Relaxed structures from a DFT study of MoHCp adsorbed on Si-terminated Mo3Si(110)

They can include metastable forms and reference structures, such as a clean host or a free molecule. Learned potentials proposed many of the starting structures, and made any amorphous part.

A slab (C5H6Mo49Si24), relaxed in rev-vdW-DF2 with the first 32 atoms held:
84
Lattice="11.9807 0 0 -3.9936 11.2955 0 0 0 25" pbc="T T F"
Si 5.99 0 6
Si 9.984 1.412 6
Si 1.997 2.824 6
Si 5.99 4.236 6
Si -1.997 5.648 6
Si 1.997 7.06 6
Si 5.99 8.472 6
Si -1.997 9.884 6
Mo 0.499 0.706 6.865
Mo 3.494 0.706 6.865
Mo -0.499 3.53 6.865
Mo 8.486 3.53 6.865
Mo 4.493 6.354 6.865
Mo 7.488 6.354 6.865
Mo 0.499 9.178 6.865
Mo 3.494 9.178 6.865
Mo 7.987 0.706 7.729
Mo 5.99 2.118 7.729
Mo 3.994 3.53 7.729
Mo 1.997 4.942 7.729
Mo 0 6.354 7.729
Mo -1.997 7.766 7.729
Mo 7.987 9.178 7.729
Mo 5.99 10.589 7.729
Mo 1.498 2.118 8.594
Mo 10.483 2.118 8.594
Mo 6.489 4.942 8.594
Mo 9.485 4.942 8.594
Mo 2.496 7.766 8.594
Mo 5.491 7.766 8.594
Mo -1.498 10.589 8.594
Mo 1.498 10.589 8.594
Si 0.008 0.016 9.439
Si 3.98 1.399 9.44
Si 7.982 2.829 9.414
Si -0.003 4.228 9.448
Si 4.003 5.66 9.437
Si 7.982 7.044 9.434
Si 0.002 8.479 9.44
Si 3.992 9.88 9.445
Mo 9.433 0.631 10.348
Mo 6.541 0.796 10.319
Mo 5.423 3.439 10.318
Mo 2.529 3.623 10.32
Mo 1.453 6.291 10.295
Mo -2.551 9.087 10.311
Mo 6.556 9.253 10.313
Mo -1.426 6.402 10.353
Mo 9.94 3.518 11.083
Mo 7.959 4.928 11.128
Mo 1.991 0.695 11.159
Mo -0.007 2.116 11.175
Mo 5.984 6.361 11.159
Mo 3.995 7.772 11.164
Mo 2.003 9.184 11.166
Mo 0.007 10.592 11.16
Mo 4.453 2.054 12.117
Mo 7.534 2.192 12.094
Mo 3.53 5.009 12.085
Mo 8.455 7.673 12.099
Mo -0.439 7.835 12.078
Mo 4.46 10.532 12.099
Mo 7.541 10.63 12.093
Mo 0.414 4.807 12.156
Si 6.047 0.069 12.699
Si 2.07 2.856 12.686
Si 5.937 4.179 12.683
Si 1.927 6.967 12.695
Si 6.05 8.53 12.69
Si -2.038 9.804 12.687
Si 9.997 1.375 12.751
Si 9.978 5.65 12.757
Mo 10.72 3.537 13.879
H 0.345 4.372 14.01
H 7.888 2.917 15.011
C 8.898 3.168 15.334
H 8.828 5.405 15.435
C 9.396 4.485 15.551
H 9.839 1.151 15.667
C 9.933 2.233 15.672
C -1.241 4.372 16.017
C -0.909 2.977 16.09
H -0.585 5.2 16.268
H 0.042 2.562 16.414

A slab (C5H6Mo49Si24), relaxed in rev-vdW-DF2 with the first 32 atoms held:
84
Lattice="11.9807 0 0 -3.9936 11.2955 0 0 0 25" pbc="T T F"
Si 5.99 0 6
Si 9.984 1.412 6
Si 1.997 2.824 6
Si 5.99 4.236 6
Si -1.997 5.648 6
Si 1.997 7.06 6
Si 5.99 8.472 6
Si -1.997 9.884 6
Mo 0.499 0.706 6.865
Mo 3.494 0.706 6.865
Mo -0.499 3.53 6.865
Mo 8.486 3.53 6.865
Mo 4.493 6.354 6.865
Mo 7.488 6.354 6.865
Mo 0.499 9.178 6.865
Mo 3.494 9.178 6.865
Mo 7.987 0.706 7.729
Mo 5.99 2.118 7.729
Mo 3.994 3.53 7.729
Mo 1.997 4.942 7.729
Mo 0 6.354 7.729
Mo -1.997 7.766 7.729
Mo 7.987 9.178 7.729
Mo 5.99 10.589 7.729
Mo 1.498 2.118 8.594
Mo 10.483 2.118 8.594
Mo 6.489 4.942 8.594
Mo 9.485 4.942 8.594
Mo 2.496 7.766 8.594
Mo 5.491 7.766 8.594
Mo -1.498 10.589 8.594
Mo 1.498 10.589 8.594
Si -0.002 0.017 9.436
Si 4.004 1.407 9.426
Si 7.995 2.837 9.442
Si -0.007 4.214 9.447
Si 4.002 5.653 9.441
Si 7.984 7.051 9.441
Si 0.007 8.488 9.431
Si 3.986 9.873 9.434
Mo 9.444 0.615 10.322
Mo 6.547 0.799 10.329
Mo 5.428 3.434 10.328
Mo 2.558 3.6 10.336
Mo 1.435 6.277 10.307
Mo -1.443 6.437 10.309
Mo 6.547 9.252 10.306
Mo -2.557 9.122 10.352
Mo 2.012 0.706 11.048
Mo 0.014 10.588 11.136
Mo 0.016 2.119 11.204
Mo 9.991 3.535 11.172
Mo 7.98 4.935 11.162
Mo 5.995 6.349 11.17
Mo 4.003 7.769 11.159
Mo 2.005 9.176 11.16
Mo 7.525 2.184 12.116
Mo 0.443 4.921 12.093
Mo 3.552 5.034 12.086
Mo 8.438 7.699 12.091
Mo -0.463 7.848 12.086
Mo 4.465 10.519 12.105
Mo 7.557 10.681 12.125
Mo 4.398 1.943 12.154
Si 6.053 0.038 12.7
Si 9.929 1.356 12.69
Si 2.036 2.992 12.745
Si 5.916 4.14 12.699
Si -1.96 5.723 12.689
Si 1.948 7.009 12.681
Si 6.055 8.545 12.696
Si -2.012 9.829 12.776
H 3.369 0.802 13.722
Mo 1.589 0.808 13.756
H -0.575 2.253 15.282
H 7.303 10.836 15.339
C 0.203 0.151 15.489
C 0.258 1.581 15.474
C 1.598 1.977 15.777
C -2.479 10.962 15.793
H 1.958 2.998 15.873
H -2.191 9.92 15.905
C 2.37 0.793 15.964
H 3.429 0.754 16.201

A slab (C5H6Mo49Si24), relaxed in rev-vdW-DF2 with the first 32 atoms held:
84
Lattice="11.9807 0 0 -3.9936 11.2955 0 0 0 25" pbc="T T F"
Si 5.99 0 6
Si 9.984 1.412 6
Si 1.997 2.824 6
Si 5.99 4.236 6
Si -1.997 5.648 6
Si 1.997 7.06 6
Si 5.99 8.472 6
Si -1.997 9.884 6
Mo 0.499 0.706 6.865
Mo 3.494 0.706 6.865
Mo -0.499 3.53 6.865
Mo 8.486 3.53 6.865
Mo 4.493 6.354 6.865
Mo 7.488 6.354 6.865
Mo 0.499 9.178 6.865
Mo 3.494 9.178 6.865
Mo 7.987 0.706 7.729
Mo 5.99 2.118 7.729
Mo 3.994 3.53 7.729
Mo 1.997 4.942 7.729
Mo 0 6.354 7.729
Mo -1.997 7.766 7.729
Mo 7.987 9.178 7.729
Mo 5.99 10.589 7.729
Mo 1.498 2.118 8.594
Mo 10.483 2.118 8.594
Mo 6.489 4.942 8.594
Mo 9.485 4.942 8.594
Mo 2.496 7.766 8.594
Mo 5.491 7.766 8.594
Mo -1.498 10.589 8.594
Mo 1.498 10.589 8.594
Si 11.978 0.001 9.441
Si 3.989 1.394 9.435
Si 7.995 2.832 9.438
Si -0.007 4.228 9.431
Si 4.001 5.667 9.436
Si 7.985 7.053 9.433
Si 0.003 8.493 9.44
Si 3.987 9.864 9.441
Mo 9.438 0.616 10.309
Mo 6.549 0.785 10.321
Mo 5.429 3.441 10.318
Mo 2.56 3.62 10.316
Mo 1.44 6.273 10.32
Mo -1.445 6.441 10.303
Mo -2.562 9.123 10.338
Mo 6.543 9.239 10.334
Mo 2.001 0.716 11.143
Mo 9.986 3.533 11.15
Mo 5.984 6.344 11.145
Mo 0.011 2.142 11.156
Mo 7.985 4.93 11.155
Mo 3.994 7.764 11.177
Mo 1.991 9.177 11.164
Mo -0.011 10.591 11.182
Mo 4.45 2.06 12.113
Mo 7.532 2.183 12.112
Mo 0.452 4.882 12.107
Mo 3.536 5.005 12.109
Mo 8.411 7.656 12.144
Mo -0.444 7.829 12.074
Mo 4.421 10.528 12.073
Mo 7.565 10.716 12.195
Si 6.034 0.07 12.694
Si 9.93 1.371 12.679
Si 2.042 2.886 12.687
Si 5.946 4.176 12.688
Si -1.95 5.697 12.681
Si 1.947 6.995 12.693
Si 6.002 8.523 12.738
Si -2.028 9.819 12.759
H 7.596 10.9 14.057
Mo 7.952 9.11 14.257
H 7.831 6.138 15.106
C 7.966 7.125 15.539
H -1.793 7.398 15.498
C 9.208 7.785 15.766
H 5.862 7.758 16.013
C 6.926 7.981 16.023
C -3.036 9.039 16.393
C 7.533 9.159 16.55
H -2.292 9.774 16.689
H 7.009 10.011 16.976

A slab (C5H6Mo49Si24), relaxed in rev-vdW-DF2 with the first 32 atoms held:
84
Lattice="11.9807 0 0 -3.9936 11.2955 0 0 0 25" pbc="T T F"
Si 5.99 0 6
Si 9.984 1.412 6
Si 1.997 2.824 6
Si 5.99 4.236 6
Si -1.997 5.648 6
Si 1.997 7.06 6
Si 5.99 8.472 6
Si -1.997 9.884 6
Mo 0.499 0.706 6.865
Mo 3.494 0.706 6.865
Mo -0.499 3.53 6.865
Mo 8.486 3.53 6.865
Mo 4.493 6.354 6.865
Mo 7.488 6.354 6.865
Mo 0.499 9.178 6.865
Mo 3.494 9.178 6.865
Mo 7.987 0.706 7.729
Mo 5.99 2.118 7.729
Mo 3.994 3.53 7.729
Mo 1.997 4.942 7.729
Mo 0 6.354 7.729
Mo -1.997 7.766 7.729
Mo 7.987 9.178 7.729
Mo 5.99 10.589 7.729
Mo 1.498 2.118 8.594
Mo 10.483 2.118 8.594
Mo 6.489 4.942 8.594
Mo 9.485 4.942 8.594
Mo 2.496 7.766 8.594
Mo 5.491 7.766 8.594
Mo -1.498 10.589 8.594
Mo 1.498 10.589 8.594
Si 0.003 0.009 9.441
Si 3.985 1.407 9.441
Si 7.995 2.845 9.447
Si -0.008 4.223 9.442
Si 3.984 5.653 9.426
Si 7.989 7.043 9.436
Si 0.008 8.483 9.434
Si 3.987 9.868 9.431
Mo 9.431 0.623 10.309
Mo 6.553 0.783 10.307
Mo 5.429 3.459 10.335
Mo 2.559 3.626 10.328
Mo 1.44 6.26 10.329
Mo -1.457 6.445 10.322
Mo -2.554 9.103 10.306
Mo 6.551 9.233 10.352
Mo 5.975 6.354 11.048
Mo 3.979 7.767 11.135
Mo 1.992 0.711 11.17
Mo 0.007 2.125 11.162
Mo 9.977 3.525 11.172
Mo 7.972 4.941 11.204
Mo 1.988 9.179 11.16
Mo -0.009 10.586 11.16
Mo 4.436 2.025 12.085
Mo 7.544 2.139 12.092
Mo 0.462 4.876 12.116
Mo 8.417 7.675 12.125
Mo -0.471 7.836 12.106
Mo 4.456 10.507 12.086
Mo 7.536 10.656 12.091
Mo 3.59 5.117 12.154
Si 6.039 0.051 12.681
Si 9.947 1.336 12.689
Si 2.071 2.92 12.698
Si 5.952 4.067 12.745
Si -1.942 5.705 12.69
Si 1.935 7.022 12.7
Si -2.062 9.811 12.696
Si 6.005 8.524 12.777
H 4.621 6.247 13.721
Mo 6.402 6.25 13.757
H 8.62 4.877 15.278
H 8.62 7.591 15.354
C 7.76 5.514 15.472
C 7.758 6.945 15.497
C 6.436 5.062 15.769
C 6.427 7.375 15.802
H 6.119 4.027 15.858
H 6.098 8.403 15.922
C 5.618 6.213 15.963
H 4.557 6.207 16.197

A slab (C5H6Mo49Si24), relaxed in rev-vdW-DF2 with the first 32 atoms held:
84
Lattice="11.9807 0 0 -3.9936 11.2955 0 0 0 25" pbc="T T F"
Si 5.99 0 6
Si 9.984 1.412 6
Si 1.997 2.824 6
Si 5.99 4.236 6
Si -1.997 5.648 6
Si 1.997 7.06 6
Si 5.99 8.472 6
Si -1.997 9.884 6
Mo 0.499 0.706 6.865
Mo 3.494 0.706 6.865
Mo -0.499 3.53 6.865
Mo 8.486 3.53 6.865
Mo 4.493 6.354 6.865
Mo 7.488 6.354 6.865
Mo 0.499 9.178 6.865
Mo 3.494 9.178 6.865
Mo 7.987 0.706 7.729
Mo 5.99 2.118 7.729
Mo 3.994 3.53 7.729
Mo 1.997 4.942 7.729
Mo 0 6.354 7.729
Mo -1.997 7.766 7.729
Mo 7.987 9.178 7.729
Mo 5.99 10.589 7.729
Mo 1.498 2.118 8.594
Mo 10.483 2.118 8.594
Mo 6.489 4.942 8.594
Mo 9.485 4.942 8.594
Mo 2.496 7.766 8.594
Mo 5.491 7.766 8.594
Mo -1.498 10.589 8.594
Mo 1.498 10.589 8.594
Si 11.976 0.004 9.413
Si 3.991 1.404 9.448
Si 7.996 2.837 9.437
Si -0.005 4.22 9.434
Si 3.995 5.656 9.44
Si 7.985 7.056 9.446
Si 0.008 8.488 9.44
Si 3.981 9.871 9.44
Mo 9.418 0.615 10.318
Mo 6.523 0.799 10.32
Mo 5.447 3.467 10.296
Mo 1.443 6.263 10.311
Mo -1.431 6.429 10.313
Mo -2.547 9.102 10.348
Mo 6.541 9.268 10.32
Mo 2.568 3.578 10.353
Mo 1.954 0.694 11.082
Mo -0.028 2.104 11.127
Mo 9.977 3.537 11.159
Mo 7.988 4.948 11.165
Mo 5.997 6.36 11.166
Mo 4.001 7.768 11.16
Mo 1.991 9.167 11.159
Mo -0.007 10.588 11.175
Mo 7.525 2.185 12.086
Mo 0.468 4.849 12.099
Mo 3.555 5.012 12.078
Mo 8.454 7.708 12.1
Mo -0.446 7.806 12.093
Mo 4.454 10.526 12.117
Mo 7.536 10.664 12.095
Mo 4.406 1.982 12.159
Si 6.065 0.033 12.685
Si 9.932 1.355 12.685
Si 5.921 4.142 12.696
Si -1.937 5.706 12.69
Si 1.956 6.98 12.687
Si 6.048 8.541 12.699
Si 1.988 2.827 12.755
Si -1.982 9.847 12.751
Mo 2.728 0.717 13.879
H 4.339 1.541 14.011
H 7.933 11.17 15.03
C 0.926 0.231 15.342
H 0.654 2.455 15.348
C 1.301 1.595 15.506
H -1.942 9.618 15.739
C -1.952 10.705 15.715
C 2.647 1.623 15.982
C 3.103 0.269 16.112
H 3.224 2.518 16.205
H 0.092 11.251 16.453
